Relaxed structures: Fr4BiAsSb4

In Fr4BiAsSb4, every Fr atom was replaced by Rb or Cs. Each began in the structure of Fr4BiAsSb4, and the atoms and the lattice relaxed within its symmetry.

Fr4BiAsSb4 (Fmm2), relaxed in HSE06:
{"group": "Fmm2", "cell": {"a": 10.419, "b": 11.532, "c": 17.249}, "sites": [["As", "4a", 0, 0, 0.347], ["Bi", "4a", 0, 0, 0.6654], ["Fr", "8b", 0.25, 0.25, 0.2501], ["Fr", "8c", 0, 0.2399, 0.9985], ["Sb", "8d", 0.2173, 0, 0.4177], ["Sb", "8d", 0.2328, 0, 0.5776]]}

Rb4BiAsSb4 (Fmm2), relaxed in PBEsol (doubtful: it relaxed to a cell whose proportions differ from the given one's by over 8%):
{"group": "Fmm2", "cell": {"a": 8.906, "b": 11.181, "c": 15.848}, "sites": [["As", "4a", 0, 0, 0.3343], ["Bi", "4a", 0, 0, 0.6787], ["Rb", "8b", 0.25, 0.25, 0.2505], ["Rb", "8c", 0, 0.2327, 0.4983], ["Sb", "8d", 0.2208, 0, 0.0852], ["Sb", "8d", 0.2398, 0, 0.9094]]}

Rb4BiAsSb4 (Fmm2), relaxed in HSE06:
{"group": "Fmm2", "cell": {"a": 9.632, "b": 11.064, "c": 16.449}, "sites": [["As", "4a", 0, 0, 0.3399], ["Bi", "4a", 0, 0, 0.673], ["Rb", "8b", 0.25, 0.25, 0.25], ["Rb", "8c", 0, 0.2467, 0.4988], ["Sb", "8d", 0.2363, 0, 0.4134], ["Sb", "8d", 0.2466, 0, 0.0814]]}

Cs4BiAsSb4 (Fmm2), relaxed in PBEsol:
{"group": "Fmm2", "cell": {"a": 9.749, "b": 11.328, "c": 16.542}, "sites": [["As", "4a", 0, 0, 0.3403], ["Bi", "4a", 0, 0, 0.6722], ["Cs", "8b", 0.25, 0.25, 0.2506], ["Cs", "8c", 0, 0.2488, 0.4978], ["Sb", "8d", 0.2338, 0, 0.4141], ["Sb", "8d", 0.2498, 0, 0.0813]]}

Cs4BiAsSb4 (Fmm2), relaxed in HSE06:
{"group": "Fmm2", "cell": {"a": 10.231, "b": 11.388, "c": 17.048}, "sites": [["As", "4a", 0, 0, 0.3456], ["Bi", "4a", 0, 0, 0.667], ["Cs", "8b", 0.25, 0.25, 0.2501], ["Cs", "8c", 0, 0.2444, 0.9984], ["Sb", "8d", 0.2215, 0, 0.4168], ["Sb", "8d", 0.2372, 0, 0.5784]]}

Cs4BiAsSb4 (Fmm2), held on the lattice of Fr4BiAsSb4, relaxed in r2SCAN:
{"group": "Fmm2", "cell": {"a": 10.341, "b": 11.568, "c": 17.17}, "sites": [["As", "4a", 0, 0, 0.3458], ["Bi", "4a", 0, 0, 0.6671], ["Cs", "8b", 0.25, 0.25, 0.2502], ["Cs", "8c", 0, 0.2449, 0.9983], ["Sb", "8d", 0.2207, 0, 0.4166], ["Sb", "8d", 0.2368, 0, 0.5785]]}

Cs4BiAsSb4 (Fmm2), held on the lattice of Fr4BiAsSb4, relaxed in PBEsol:
{"group": "Fmm2", "cell": {"a": 10.0, "b": 11.433, "c": 16.781}, "sites": [["As", "4a", 0, 0, 0.3425], ["Bi", "4a", 0, 0, 0.6697], ["Cs", "8b", 0.25, 0.25, 0.2503], ["Cs", "8c", 0, 0.2492, 0.4983], ["Sb", "8d", 0.2279, 0, 0.4152], ["Sb", "8d", 0.2443, 0, 0.5802]]}

Cs4BiAsSb4 (Fmm2), held on the lattice of Fr4BiAsSb4, relaxed in HSE06:
{"group": "Fmm2", "cell": {"a": 10.425, "b": 11.533, "c": 17.235}, "sites": [["As", "4a", 0, 0, 0.3471], ["Bi", "4a", 0, 0, 0.6655], ["Cs", "8b", 0.25, 0.25, 0.2497], ["Cs", "8c", 0, 0.2462, 0.9989], ["Sb", "8d", 0.2179, 0, 0.4175], ["Sb", "8d", 0.2337, 0, 0.5776]]}
